Relaxed structures: Fd-3m Si(111) on Fddd BaAu2P4(011)

6 cells of Si(111) on 1 of BaAu2P4(011), with [1-21] along [100]; the film is strained by +2.4% and −2.0% in the plane and +0.0% along its normal. The learned potential PET-MAD placed the film on the substrate, for up to three pairs of terminations. DFT then relaxed up to 6 Å on each side of the interface, with the rest of the substrate held and the rest of the film rigid, and the same atoms of each slab alone.

The interface (Au24Ba12H6P48Si96), relaxed in r2SCAN+rVV10:
186
Lattice="6.5177 0 0 0 11.8011 0 0 0 64" pbc="T T F"
P 2.773 2.231 7.057
P 5.362 8.134 7.083
Au 4.621 0.844 7.361
Au 3.517 6.734 7.364
P 1.457 5.838 8.169
P 0.159 11.744 8.162
P 1.223 1.877 8.54
P 0.415 7.78 8.543
Ba 5.125 4.097 8.593
Ba 3.011 10.013 8.583
Au 3.145 1.496 9.875
Au 4.995 7.4 9.865
P 2.096 5.296 10.197
P 6.052 11.203 10.193
P 5.169 1.251 11.062
P 2.98 7.149 11.062
Au 0.025 5.11 11.36
Au 1.601 11.011 11.364
P 4.492 4.45 12.398
P 3.655 10.351 12.398
Ba 1.629 2.479 12.701
Ba 0 8.38 12.701
P 4.492 0.509 13.004
P 3.655 6.409 13.004
Au 1.629 5.79 14.048
Au 0 11.69 14.048
P 5.284 3.679 14.293
P 2.863 9.58 14.293
P 6.122 5.504 15.228
P 2.025 11.405 15.228
Au 3.259 3.394 15.474
Au 4.888 9.295 15.474
P 1.233 2.774 16.518
P 0.396 8.675 16.518
Ba 4.888 0.803 16.82
Ba 3.259 6.704 16.82
P 0.396 4.733 17.123
P 1.233 10.634 17.123
Au 4.888 4.114 18.167
Au 3.259 10.014 18.167
P 2.025 2.003 18.413
P 6.122 7.904 18.413
P 2.863 3.828 19.347
P 5.284 9.729 19.347
Au 0 1.718 19.593
Au 1.629 7.618 19.593
P 4.492 1.098 20.637
P 3.655 6.999 20.637
Ba 0 5.028 20.94
Ba 1.629 10.929 20.94
P 3.655 3.057 21.242
P 4.492 8.958 21.242
Au 1.629 2.437 22.287
Au 0 8.338 22.287
P 5.284 0.327 22.532
P 2.863 6.228 22.532
P 6.122 2.152 23.467
P 2.025 8.053 23.467
Au 3.259 0.042 23.712
Au 4.888 5.942 23.712
P 0.396 5.323 24.757
P 1.233 11.223 24.757
Ba 3.259 3.352 25.059
Ba 4.888 9.253 25.059
P 0.396 1.381 25.362
P 1.233 7.282 25.362
Au 4.855 0.739 26.385
Au 3.289 6.65 26.404
P 6.155 4.579 26.693
P 1.997 10.47 26.686
P 2.825 0.529 27.61
P 5.329 6.441 27.63
Au 1.689 4.401 27.847
Au 6.467 10.305 27.846
Ba 6.267 1.733 29.105
Ba 1.877 7.637 29.14
P 3.584 3.904 29.211
P 4.582 9.836 29.227
P 3.555 0 29.62
P 4.579 5.876 29.625
Au 0.095 4.918 30.472
Au 1.533 10.869 30.498
P 1.999 3.43 30.658
P 6.161 9.389 30.683
Si 5.703 1.384 32.432
Si 2.394 7.293 32.49
Si 5.768 5.297 32.82
Si 2.446 3.384 32.859
Si 5.673 9.274 32.86
Si 2.345 11.191 32.862
Si 4.698 3.272 33.435
Si 4.552 7.267 33.402
Si 4.629 11.312 33.427
Si 1.277 1.406 33.492
Si 1.452 5.408 33.572
Si 1.386 9.153 33.578
Si 4.634 3.368 35.818
Si 4.624 7.272 35.799
Si 4.593 11.242 35.813
Si 1.357 1.377 35.857
Si 1.362 5.344 35.91
Si 1.369 9.257 35.911
Si 3.563 1.403 36.624
Si 0.305 3.357 36.632
Si 3.58 5.325 36.633
Si 0.288 7.296 36.649
Si 3.582 9.254 36.623
Si 0.284 11.227 36.63
Si 3.572 1.394 38.988
Si 0.313 3.36 38.988
Si 3.572 5.327 38.988
Si 0.313 7.294 38.988
Si 3.572 9.261 38.988
Si 0.313 11.228 38.988
Si 5.771 1.393 39.769
Si 2.512 3.36 39.769
Si 5.771 5.327 39.769
Si 2.512 7.294 39.769
Si 5.771 9.261 39.769
Si 2.512 11.228 39.769
Si 5.744 1.394 42.123
Si 2.486 3.36 42.123
Si 5.744 5.327 42.123
Si 2.486 7.294 42.123
Si 5.744 9.261 42.123
Si 2.486 11.228 42.123
Si 1.426 1.393 42.903
Si 4.685 3.36 42.903
Si 1.426 5.327 42.903
Si 4.685 7.294 42.903
Si 1.426 9.261 42.903
Si 4.685 11.228 42.903
Si 1.399 1.394 45.257
Si 4.658 3.36 45.257
Si 1.399 5.327 45.257
Si 4.658 7.294 45.257
Si 1.399 9.261 45.257
Si 4.658 11.228 45.257
Si 3.598 1.393 46.038
Si 0.34 3.36 46.038
Si 3.598 5.327 46.038
Si 0.34 7.294 46.038
Si 3.598 9.261 46.038
Si 0.34 11.228 46.038
Si 3.572 1.394 48.391
Si 0.313 3.36 48.391
Si 3.572 5.327 48.391
Si 0.313 7.294 48.391
Si 3.572 9.261 48.391
Si 0.313 11.228 48.391
Si 5.771 1.393 49.172
Si 2.512 3.36 49.172
Si 5.771 5.327 49.172
Si 2.512 7.294 49.172
Si 5.771 9.261 49.172
Si 2.512 11.228 49.172
Si 5.792 1.397 51.52
Si 2.533 3.364 51.52
Si 5.792 5.33 51.52
Si 2.533 7.297 51.52
Si 5.792 9.264 51.52
Si 2.533 11.231 51.52
Si 1.478 1.397 52.297
Si 4.737 3.364 52.297
Si 1.478 5.331 52.297
Si 4.737 7.298 52.297
Si 1.478 9.265 52.297
Si 4.737 11.232 52.297
Si 1.482 1.403 54.647
Si 4.741 3.37 54.647
Si 1.482 5.337 54.647
Si 4.741 7.304 54.647
Si 1.482 9.271 54.647
Si 4.741 11.238 54.647
Si 3.687 1.403 55.397
Si 0.428 3.37 55.397
Si 3.687 5.337 55.397
Si 0.428 7.304 55.397
Si 3.687 9.271 55.397
Si 0.428 11.238 55.397
H 3.703 1.405 56.891
H 0.444 3.372 56.891
H 3.703 5.338 56.891
H 0.444 7.305 56.891
H 3.703 9.272 56.891
H 0.444 11.239 56.891

The strained slab of Fd-3m Si(111) alone (H6Si96), relaxed in r2SCAN+rVV10:
102
Lattice="6.5177 0 0 0 11.8011 0 0 0 38.4" pbc="T T F"
Si 5.658 1.404 7.202
Si 2.399 3.371 7.201
Si 5.658 5.338 7.202
Si 2.399 7.305 7.202
Si 5.657 9.272 7.201
Si 2.398 11.239 7.202
Si 1.344 1.405 7.808
Si 4.603 3.371 7.808
Si 1.344 5.338 7.808
Si 4.603 7.305 7.808
Si 1.343 9.272 7.808
Si 4.602 11.239 7.808
Si 1.396 1.399 10.186
Si 4.655 3.365 10.186
Si 1.396 5.332 10.186
Si 4.655 7.299 10.186
Si 1.396 9.266 10.186
Si 4.654 11.233 10.186
Si 3.599 1.399 10.955
Si 0.34 3.366 10.955
Si 3.599 5.332 10.955
Si 0.34 7.299 10.955
Si 3.598 9.266 10.955
Si 0.34 11.233 10.955
Si 3.601 1.4 13.318
Si 0.342 3.367 13.318
Si 3.601 5.333 13.318
Si 0.342 7.3 13.318
Si 3.601 9.267 13.318
Si 0.342 11.234 13.318
Si 5.8 1.4 14.099
Si 2.541 3.366 14.099
Si 5.8 5.333 14.099
Si 2.541 7.3 14.099
Si 5.8 9.267 14.099
Si 2.541 11.234 14.099
Si 5.773 1.4 16.453
Si 2.514 3.367 16.453
Si 5.773 5.333 16.453
Si 2.514 7.3 16.453
Si 5.773 9.267 16.453
Si 2.514 11.234 16.453
Si 1.455 1.4 17.233
Si 4.713 3.366 17.233
Si 1.455 5.333 17.233
Si 4.713 7.3 17.233
Si 1.455 9.267 17.233
Si 4.713 11.234 17.233
Si 1.428 1.4 19.587
Si 4.687 3.367 19.587
Si 1.428 5.333 19.587
Si 4.687 7.3 19.587
Si 1.428 9.267 19.587
Si 4.687 11.234 19.587
Si 3.627 1.4 20.367
Si 0.368 3.366 20.367
Si 3.627 5.333 20.367
Si 0.368 7.3 20.367
Si 3.627 9.267 20.367
Si 0.368 11.234 20.367
Si 3.601 1.4 22.721
Si 0.342 3.367 22.721
Si 3.601 5.333 22.721
Si 0.342 7.3 22.721
Si 3.601 9.267 22.721
Si 0.342 11.234 22.721
Si 5.8 1.4 23.502
Si 2.541 3.366 23.502
Si 5.8 5.333 23.502
Si 2.541 7.3 23.502
Si 5.8 9.267 23.502
Si 2.541 11.234 23.502
Si 5.821 1.403 25.85
Si 2.562 3.37 25.85
Si 5.821 5.337 25.85
Si 2.562 7.303 25.85
Si 5.821 9.27 25.85
Si 2.562 11.237 25.85
Si 1.507 1.403 26.627
Si 4.766 3.37 26.627
Si 1.507 5.337 26.627
Si 4.766 7.304 26.627
Si 1.507 9.271 26.627
Si 4.766 11.238 26.627
Si 1.511 1.409 28.977
Si 4.77 3.376 28.977
Si 1.511 5.343 28.977
Si 4.77 7.31 28.977
Si 1.511 9.277 28.977
Si 4.77 11.244 28.977
Si 3.716 1.41 29.727
Si 0.457 3.377 29.727
Si 3.716 5.343 29.727
Si 0.457 7.31 29.727
Si 3.716 9.277 29.727
Si 0.457 11.244 29.727
H 3.732 1.411 31.221
H 0.473 3.378 31.221
H 3.732 5.345 31.221
H 0.473 7.311 31.221
H 3.732 9.278 31.221
H 0.473 11.245 31.221
